Relaxed structures from a DFT study of these cases:
- a 2-atom Bi cluster on monolayer MoS2
- a single Bi adatom on monolayer MoS2
- a 3-atom Bi cluster on monolayer MoS2
- a 4-atom Bi cluster on monolayer MoS2
- a 5-atom Bi cluster on monolayer MoS2
- a 6-atom Bi cluster on monolayer MoS2

They can include metastable forms and reference structures, such as a clean host or a free molecule. Learned potentials proposed many of the starting structures, and made any amorphous part.

A slab (Bi5Mo16S32, net moment 0.6 μB), relaxed in PBEsol:
53
Lattice="12.5632 0 0 6.2816 10.8801 0 0 0 21.3849" pbc="T T F"
S 1.567 0.906 1.962
S 4.711 0.908 1.959
S 7.852 0.906 1.964
S 10.993 0.907 1.964
S 3.141 3.628 1.965
S 6.281 3.623 1.956
S 9.423 3.623 1.959
S 12.563 3.626 1.96
S 4.709 6.349 1.957
S 7.854 6.348 1.953
S 10.997 6.346 1.959
S 14.134 6.347 1.96
S 6.277 9.068 1.958
S 9.425 9.07 1.956
S 12.565 9.067 1.963
S 15.704 9.067 1.965
Mo 3.139 0.002 3.518
Mo 6.279 0.002 3.522
Mo 9.425 0.002 3.524
Mo 12.561 0 3.521
Mo 4.713 2.719 3.52
Mo 7.851 2.721 3.52
Mo 10.995 2.72 3.521
Mo 14.13 2.72 3.522
Mo 6.284 5.442 3.514
Mo 9.424 5.438 3.513
Mo 12.565 5.436 3.519
Mo 15.702 5.444 3.519
Mo 4.712 8.158 3.522
Mo 7.849 8.162 3.513
Mo 10.993 8.16 3.518
Mo 14.133 8.156 3.523
S 1.57 0.905 5.081
S 4.711 0.907 5.084
S 7.85 0.909 5.08
S 10.994 0.908 5.082
S 3.14 3.627 5.077
S 6.285 3.631 5.08
S 9.424 3.63 5.088
S 12.56 3.629 5.084
S 4.719 6.349 5.086
S 7.852 6.349 5.061
S 10.993 6.339 5.08
S 14.133 6.345 5.084
S 6.282 9.058 5.091
S 9.418 9.069 5.075
S 12.562 9.067 5.079
S 15.706 9.064 5.082
Bi 6.118 7.296 7.956
Bi 7.236 4.521 8.136
Bi 9.994 5.661 8.326
Bi 8.869 8.424 8.274
Bi 7.927 6.456 10.455

A slab (Bi5Mo16S32, net moment 0.7 μB), relaxed in rev-vdW-DF2:
53
Lattice="12.6803 0 0 6.3402 10.9815 0 0 0 21.5842" pbc="T T F"
S 1.583 0.915 1.988
S 4.756 0.915 1.983
S 7.925 0.913 1.989
S 11.095 0.915 1.989
S 3.169 3.661 1.99
S 6.339 3.656 1.978
S 9.512 3.656 1.982
S 12.681 3.659 1.986
S 4.751 6.409 1.979
S 7.928 6.407 1.972
S 11.101 6.404 1.981
S 14.265 6.406 1.985
S 6.335 9.154 1.98
S 9.512 9.156 1.976
S 12.684 9.153 1.987
S 15.848 9.152 1.99
Mo 6.342 5.493 3.543
Mo 9.512 5.489 3.544
Mo 7.924 8.237 3.542
Mo 11.095 8.237 3.547
Mo 3.17 0.002 3.552
Mo 6.337 0.002 3.557
Mo 9.513 0.002 3.56
Mo 12.678 0.001 3.554
Mo 4.756 2.743 3.552
Mo 7.923 2.746 3.551
Mo 11.098 2.745 3.556
Mo 14.263 2.745 3.558
Mo 12.683 5.486 3.554
Mo 15.848 5.494 3.552
Mo 4.754 8.235 3.553
Mo 14.265 8.232 3.558
S 1.586 0.911 5.126
S 4.755 0.915 5.129
S 7.923 0.919 5.125
S 11.097 0.916 5.128
S 3.172 3.661 5.121
S 6.342 3.665 5.118
S 9.511 3.664 5.127
S 12.677 3.662 5.129
S 4.762 6.407 5.124
S 7.925 6.408 5.098
S 11.095 6.4 5.119
S 14.265 6.404 5.129
S 6.341 9.145 5.129
S 15.853 9.148 5.126
S 9.507 9.152 5.113
S 12.677 9.15 5.123
Bi 6.134 7.331 8.113
Bi 7.289 4.538 8.259
Bi 10.073 5.706 8.408
Bi 8.913 8.493 8.365
Bi 8.005 6.504 10.586

A slab (Bi6Mo16S32), relaxed in r2SCAN+rVV10:
54
Lattice="12.6896 0 0 6.3448 10.9895 0 0 0 21.6" pbc="T T F"
S 1.584 0.915 1.998
S 4.759 0.921 1.997
S 7.936 0.916 2.001
S 11.102 0.916 2.016
S 3.175 3.664 2.004
S 6.346 3.664 2.005
S 9.52 3.659 2
S 12.686 3.659 1.999
S 4.759 6.414 2.006
S 7.927 6.408 1.996
S 11.104 6.414 1.993
S 14.281 6.408 1.996
S 6.34 9.16 2.001
S 9.52 9.158 1.994
S 12.687 9.157 1.994
S 15.867 9.161 2.002
Mo 3.173 -0.001 3.549
Mo 6.342 -0.001 3.548
Mo 9.517 5.496 3.547
Mo 12.689 5.496 3.546
Mo 7.931 8.241 3.547
Mo 14.273 8.241 3.548
Mo 4.758 2.747 3.559
Mo 7.933 2.746 3.558
Mo 14.273 2.746 3.553
Mo 11.103 2.752 3.564
Mo 6.345 5.495 3.56
Mo 15.861 5.495 3.558
Mo 11.102 8.242 3.553
Mo 17.447 8.244 3.562
Mo 6.348 10.987 3.561
Mo 15.858 10.987 3.566
S 1.593 0.915 5.108
S 4.759 0.913 5.109
S 7.923 0.913 5.111
S 11.106 0.916 5.133
S 3.168 3.661 5.114
S 6.348 3.662 5.115
S 9.517 3.672 5.11
S 12.693 3.671 5.109
S 4.758 6.411 5.117
S 7.935 6.413 5.108
S 11.104 6.408 5.105
S 14.272 6.412 5.108
S 6.354 9.156 5.111
S 9.515 9.158 5.106
S 12.691 9.159 5.106
S 15.853 9.153 5.111
Bi 9.606 1.809 8.204
Bi 12.625 1.768 8.198
Bi 17.424 10.163 8.203
Bi 9.623 1.804 11.285
Bi 12.618 1.753 11.279
Bi 17.418 10.176 11.283

A slab (Bi6Mo16S32), relaxed in r2SCAN+rVV10:
54
Lattice="12.6896 0 0 6.3448 10.9895 0 0 0 21.6" pbc="T T F"
S 1.585 0.916 1.999
S 4.759 0.917 1.999
S 7.934 0.916 1.999
S 11.103 0.917 2.009
S 3.172 3.663 1.999
S 6.346 3.664 2
S 9.52 3.66 1.999
S 12.688 3.661 2
S 4.76 6.411 2
S 7.929 6.41 1.999
S 11.104 6.416 2
S 14.277 6.41 1.998
S 6.343 9.159 1.999
S 9.521 9.156 2.001
S 12.686 9.156 2.001
S 15.864 9.16 1.999
Mo 3.172 -0.001 3.552
Mo 6.344 -0.001 3.553
Mo 1.585 2.747 3.553
Mo 4.758 2.747 3.555
Mo 7.93 2.747 3.553
Mo 11.103 2.75 3.562
Mo 3.172 5.495 3.554
Mo 6.344 5.494 3.557
Mo 9.517 5.494 3.551
Mo 12.689 5.495 3.552
Mo 4.758 8.242 3.553
Mo 7.93 8.242 3.552
Mo 11.102 8.242 3.561
Mo 14.275 8.242 3.552
Mo 6.347 10.987 3.558
Mo 15.859 10.988 3.56
S 1.589 0.916 5.109
S 4.759 0.916 5.109
S 7.928 0.917 5.109
S 11.105 0.915 5.128
S 3.173 3.664 5.109
S 6.345 3.662 5.111
S 9.515 3.667 5.109
S 12.693 3.667 5.109
S 4.758 6.411 5.111
S 7.933 6.411 5.109
S 11.103 6.406 5.112
S 14.276 6.411 5.109
S 6.346 9.156 5.109
S 9.514 9.161 5.113
S 12.694 9.16 5.112
S 15.861 9.155 5.109
Bi 12.616 0.04 8.277
Bi 9.6 0.057 8.277
Bi 11.123 2.661 8.271
Bi 11.129 2.659 11.345
Bi 9.613 0.074 11.351
Bi 12.61 0.056 11.351

A slab (Bi6Mo16S32), relaxed in r2SCAN+rVV10:
54
Lattice="12.6896 0 0 6.3448 10.9895 0 0 0 21.6" pbc="T T F"
S 1.585 0.918 2.001
S 4.76 0.915 1.99
S 7.934 0.917 1.996
S 11.105 0.914 1.998
S 3.17 3.664 2.001
S 6.346 3.666 1.999
S 9.516 3.665 2
S 12.69 3.663 1.995
S 4.76 6.411 2.005
S 7.93 6.412 2.005
S 11.101 6.411 2
S 14.278 6.41 1.998
S 6.345 9.157 2.006
S 9.515 9.156 2
S 12.69 9.155 1.996
S 15.866 9.156 2.001
Mo 3.176 0.001 3.549
Mo 6.346 -0.001 3.546
Mo 4.76 2.743 3.549
Mo -0.001 0 3.557
Mo 9.517 -0.001 3.553
Mo 7.931 2.746 3.555
Mo 11.103 2.747 3.552
Mo 14.271 2.75 3.558
Mo 3.172 5.495 3.557
Mo 6.344 5.494 3.56
Mo 9.517 5.495 3.558
Mo 12.689 5.495 3.551
Mo 4.758 8.242 3.562
Mo 7.931 8.243 3.561
Mo 11.104 8.243 3.555
Mo 14.276 8.242 3.553
S 1.588 0.916 5.113
S 4.764 0.913 5.102
S 7.93 0.914 5.109
S 11.102 0.917 5.112
S 3.174 3.662 5.113
S 6.342 3.658 5.112
S 9.518 3.661 5.112
S 12.685 3.666 5.107
S 4.757 6.409 5.119
S 7.932 6.41 5.116
S 11.105 6.411 5.112
S 14.274 6.411 5.111
S 6.345 9.161 5.119
S 9.52 9.163 5.112
S 12.691 9.16 5.109
S 15.86 9.159 5.113
Bi 2.887 0.234 8.402
Bi 12.95 1.789 8.364
Bi 4.419 2.829 8.397
Bi 14.483 4.385 8.363
Bi 3.616 1.557 11.023
Bi 13.701 3.098 10.99

A slab (Bi6Mo16S32), relaxed in r2SCAN+rVV10:
54
Lattice="12.6896 0 0 6.3448 10.9895 0 0 0 21.6" pbc="T T F"
S 1.587 0.917 2.006
S 4.756 0.917 2.005
S 7.932 0.913 1.996
S 11.105 0.915 1.998
S 3.172 3.66 2.007
S 6.342 3.661 2.001
S 9.515 3.663 1.99
S 12.693 3.664 2.002
S 4.758 6.407 1.999
S 7.927 6.414 1.996
S 11.107 6.413 1.996
S 14.276 6.407 2
S 6.347 9.161 1.998
S 9.517 9.162 2.002
S 12.688 9.159 1.996
S 15.864 9.157 1.99
Mo 11.1 2.75 3.549
Mo 9.517 5.497 3.545
Mo 4.76 8.242 3.55
Mo 14.277 8.242 3.549
Mo 0 0 3.558
Mo 3.172 0.001 3.564
Mo 6.345 0 3.555
Mo 1.585 2.747 3.563
Mo 4.76 2.747 3.563
Mo 7.933 2.747 3.55
Mo 3.173 5.495 3.559
Mo 6.346 5.494 3.555
Mo 12.688 5.496 3.558
Mo 7.931 8.243 3.555
Mo 11.103 8.243 3.554
Mo 15.864 10.984 3.552
S 1.583 0.914 5.12
S 4.763 0.913 5.12
S 7.933 0.912 5.111
S 11.1 0.919 5.114
S 3.172 3.665 5.118
S 6.352 3.662 5.114
S 9.515 3.669 5.102
S 12.682 3.663 5.115
S 4.76 6.412 5.112
S 7.934 6.41 5.11
S 11.099 6.41 5.111
S 14.275 6.415 5.114
S 6.343 9.158 5.112
S 9.517 9.156 5.114
S 12.691 9.157 5.111
S 15.863 9.153 5.102
Bi 7.56 2.06 8.376
Bi 10.548 2.471 8.36
Bi 14.35 10.024 8.375
Bi 17.335 10.442 8.398
Bi 9.064 2.284 10.995
Bi 15.819 10.274 11.012

A slab (Bi6Mo16S32), relaxed in PBEsol:
54
Lattice="12.5632 0 0 6.2816 10.8801 0 0 0 21.3849" pbc="T T F"
S 1.568 0.909 1.965
S 4.712 0.907 1.951
S 7.855 0.909 1.956
S 10.996 0.905 1.96
S 3.137 3.627 1.965
S 6.282 3.63 1.961
S 9.421 3.63 1.961
S 12.564 3.626 1.958
S 4.712 6.348 1.967
S 7.851 6.347 1.966
S 10.989 6.347 1.961
S 14.137 6.345 1.96
S 6.281 9.065 1.967
S 9.42 9.064 1.961
S 12.562 9.062 1.956
S 15.709 9.063 1.961
Mo -0.001 0 3.523
Mo 3.145 0.001 3.513
Mo 9.423 -0.001 3.516
Mo 4.712 2.716 3.513
Mo 7.851 2.719 3.519
Mo 10.993 2.72 3.516
Mo 14.129 2.723 3.526
Mo 3.14 5.441 3.523
Mo 6.281 5.44 3.524
Mo 9.422 5.44 3.523
Mo 12.563 5.44 3.515
Mo 4.711 8.16 3.528
Mo 7.852 8.161 3.525
Mo 10.993 8.161 3.519
Mo 14.134 8.16 3.516
Mo 12.565 10.879 3.508
S 1.573 0.906 5.087
S 4.717 0.903 5.071
S 7.851 0.903 5.074
S 10.991 0.908 5.08
S 3.142 3.625 5.087
S 6.277 3.621 5.079
S 9.422 3.624 5.079
S 12.558 3.63 5.078
S 4.71 6.345 5.085
S 7.853 6.346 5.082
S 10.995 6.348 5.078
S 14.131 6.347 5.08
S 6.282 9.068 5.085
S 9.425 9.075 5.079
S 12.565 9.069 5.074
S 15.7 9.069 5.078
Bi 12.801 1.759 8.199
Bi 14.329 4.352 8.2
Bi 2.855 0.214 8.254
Bi 4.383 2.806 8.25
Bi 13.535 3.072 10.825
Bi 3.566 1.545 10.875

A slab (Bi6Mo16S32), relaxed in rev-vdW-DF2:
54
Lattice="12.6803 0 0 6.3402 10.9815 0 0 0 21.5842" pbc="T T F"
S 1.583 0.92 1.986
S 4.756 0.915 1.973
S 7.928 0.917 1.981
S 11.098 0.913 1.983
S 3.165 3.66 1.986
S 6.341 3.663 1.985
S 9.508 3.662 1.985
S 12.683 3.659 1.98
S 4.756 6.407 1.991
S 7.923 6.407 1.991
S 11.092 6.407 1.985
S 14.269 6.405 1.983
S 6.34 9.149 1.991
S 9.508 9.149 1.984
S 12.68 9.147 1.981
S 15.855 9.148 1.986
Mo 3.174 0.001 3.545
Mo 6.342 -0.001 3.542
Mo 9.511 -0.001 3.549
Mo 4.756 2.741 3.545
Mo 11.095 2.745 3.547
Mo 12.68 5.491 3.547
Mo -0.001 0 3.555
Mo 7.925 2.744 3.553
Mo 14.26 2.748 3.559
Mo 3.17 5.492 3.555
Mo 6.339 5.49 3.558
Mo 9.51 5.491 3.556
Mo 4.755 8.236 3.561
Mo 7.925 8.237 3.559
Mo 11.096 8.237 3.553
Mo 14.266 8.236 3.55
S 1.587 0.913 5.125
S 4.76 0.911 5.111
S 7.923 0.912 5.118
S 11.094 0.916 5.121
S 3.173 3.66 5.125
S 6.336 3.655 5.121
S 9.511 3.658 5.122
S 12.673 3.665 5.117
S 4.753 6.404 5.129
S 7.926 6.405 5.126
S 11.098 6.406 5.122
S 14.263 6.406 5.121
S 6.341 9.154 5.129
S 9.513 9.158 5.121
S 12.681 9.154 5.119
S 15.847 9.153 5.123
Bi 12.909 1.777 8.322
Bi 14.456 4.4 8.323
Bi 2.88 0.211 8.375
Bi 4.426 2.834 8.372
Bi 3.601 1.557 11.02
Bi 13.656 3.103 10.973
